Relaxed point defects in Ba5W2O11 (C2/m)

Each is one defect in a periodic cell, named by the atoms that it adds and removes. Nearby atoms may have rearranged, and its site needn't be the most stable one. Unless it was free, the lattice is the bulk crystal's, which may come from another functional.

One interstitial H atom (Ba20HO44W8, charge +1), loosely relaxed in r2SCAN+rVV10:
73
Lattice="1.6633 5.8949 -7.4347 1.6633 -5.8949 -7.4347 -13.1343 0 -0.0001" pbc="T T T"
O -9.802 0.022 -14.802
Ba 0.69 -0.005 -13.867
W -9.251 -0.159 -12.889
O -3.88 -1.512 -12.714
O -3.779 1.597 -12.676
O 2.649 -1.495 -12.644
O -10.299 1.385 -12.638
Ba -5.895 0.024 -11.319
O -1.955 -2.831 -11.211
O -8.538 -0.152 -11.192
O -6.224 -2.855 -11.137
O 0.364 -0.068 -11.136
Ba -2.304 0.015 -11.02
Ba -8.85 -3.077 -10.93
Ba -8.862 2.927 -10.856
O -4.281 -1.517 -9.663
O -4.345 1.569 -9.67
O -10.896 -1.468 -9.635
O -10.871 1.345 -9.627
W -5.564 -2.899 -9.415
W 0.98 -0.048 -9.404
W -5.592 2.983 -9.401
O -6.951 -4.179 -8.872
O -6.965 1.686 -8.896
O -0.362 -4.658 -8.84
O -0.31 -1.356 -8.773
O -0.301 1.289 -8.821
O -6.782 -1.541 -8.74
O -6.844 4.324 -8.73
O -0.23 4.492 -8.657
Ba -2.345 -2.955 -8.483
Ba -8.896 -0.082 -8.458
Ba -2.34 2.94 -8.475
Ba -4.931 -5.862 -7.456
O -4.876 -2.988 -7.462
Ba 1.474 -2.97 -7.499
Ba -4.878 0.044 -7.459
Ba 1.649 2.842 -7.456
O -4.926 2.889 -7.452
O -11.469 -0.042 -7.43
Ba -7.351 -2.857 -6.441
Ba -0.93 0.018 -6.423
Ba -7.501 2.919 -6.43
O -2.965 -1.554 -6.192
O -3.019 4.348 -6.185
O -9.675 -1.632 -6.105
O -9.518 4.605 -6.114
O -9.355 -4.577 -5.966
O -2.835 -4.181 -6.011
O -9.372 1.067 -6.026
O -2.878 1.707 -6.022
H -9.671 -3.648 -5.886
W -4.184 -2.891 -5.496
W -10.817 -0.138 -5.491
W -4.253 2.995 -5.511
O -5.472 -1.488 -5.265
O 0.968 -1.454 -5.225
O 1.139 1.339 -5.224
O -5.488 1.574 -5.24
Ba -0.946 -2.999 -3.893
Ba -7.549 0.019 -3.877
Ba -1.003 2.874 -3.876
O -3.57 -2.811 -3.761
O -10.19 -0.171 -3.75
O -7.877 -2.834 -3.7
O -1.315 -0.136 -3.662
Ba -3.978 0.04 -3.573
O -5.968 -1.515 -2.188
O -12.576 1.343 -2.173
O -6.005 1.563 -2.236
O -12.518 -1.454 -2.137
W -0.69 -0.08 -1.943
Ba -10.553 0.005 -1.001

One interstitial H atom (Ba20HO44W8, charge -1), loosely relaxed in r2SCAN+rVV10:
73
Lattice="1.6633 5.8949 -7.4347 1.6633 -5.8949 -7.4347 -13.1343 0 -0.0001" pbc="T T T"
Ba 0.766 0.145 -13.875
W -9.111 -0.027 -12.931
O -3.817 -1.537 -12.681
O 2.717 -1.401 -12.711
O -3.94 1.556 -12.661
O -10.3 1.391 -12.603
Ba -5.836 0.009 -11.313
O -8.46 -0.11 -11.202
O 0.394 0.123 -11.162
O -6.195 -2.948 -11.132
O -6.204 2.946 -11.102
Ba -8.842 -2.945 -11.003
Ba -2.25 -0.005 -11.02
Ba -8.838 2.95 -10.979
O -10.885 -1.396 -9.673
O -4.306 -1.536 -9.633
O -10.845 1.416 -9.629
O -4.295 1.541 -9.622
W -5.572 -2.947 -9.388
W 0.996 0.02 -9.417
W -5.56 2.948 -9.379
O -0.346 -4.592 -8.985
O -0.349 -1.298 -8.98
O -6.88 -4.272 -8.816
O -6.88 -1.623 -8.818
O -6.861 1.621 -8.778
O -6.862 4.273 -8.78
O -0.277 1.318 -8.737
O -0.279 4.581 -8.736
Ba -8.895 -0.011 -8.466
Ba -2.319 -2.953 -8.443
Ba -2.291 2.948 -8.437
O 1.654 -5.822 -7.451
O 1.656 -0.07 -7.451
Ba 1.641 2.948 -7.457
Ba -4.918 -5.881 -7.431
O -4.948 -2.946 -7.444
Ba 1.638 -2.947 -7.431
Ba -4.924 -0.012 -7.431
O -4.881 2.949 -7.435
H -0.664 -2.944 -6.524
Ba -7.514 -2.942 -6.449
Ba -0.894 -0.138 -6.437
Ba -7.472 2.949 -6.424
O -9.521 1.366 -6.163
O -9.521 4.534 -6.165
O -9.442 -4.617 -6.062
O -3.081 -4.312 -6.061
O -3.081 -1.578 -6.062
O -9.442 -1.274 -6.06
O -2.904 1.616 -6.079
O -2.903 4.284 -6.08
W -4.294 -2.946 -5.47
W -10.774 0.029 -5.496
W -4.205 2.95 -5.506
O 1.055 1.405 -5.276
O -5.602 -1.551 -5.225
O -11.963 -1.389 -5.167
O -5.479 1.541 -5.245
Ba -0.941 -2.949 -3.962
Ba -7.501 -0.008 -3.882
Ba -0.966 2.945 -3.903
O -10.124 0.113 -3.767
O -3.601 2.951 -3.768
O -3.638 -2.944 -3.746
O -1.269 -0.125 -3.728
Ba -3.912 0.011 -3.58
O -5.959 -1.54 -2.188
O -12.51 -1.416 -2.194
O -12.547 1.397 -2.239
O -5.971 1.536 -2.198
W -0.667 -0.019 -1.983
Ba -10.559 0.008 -1.033
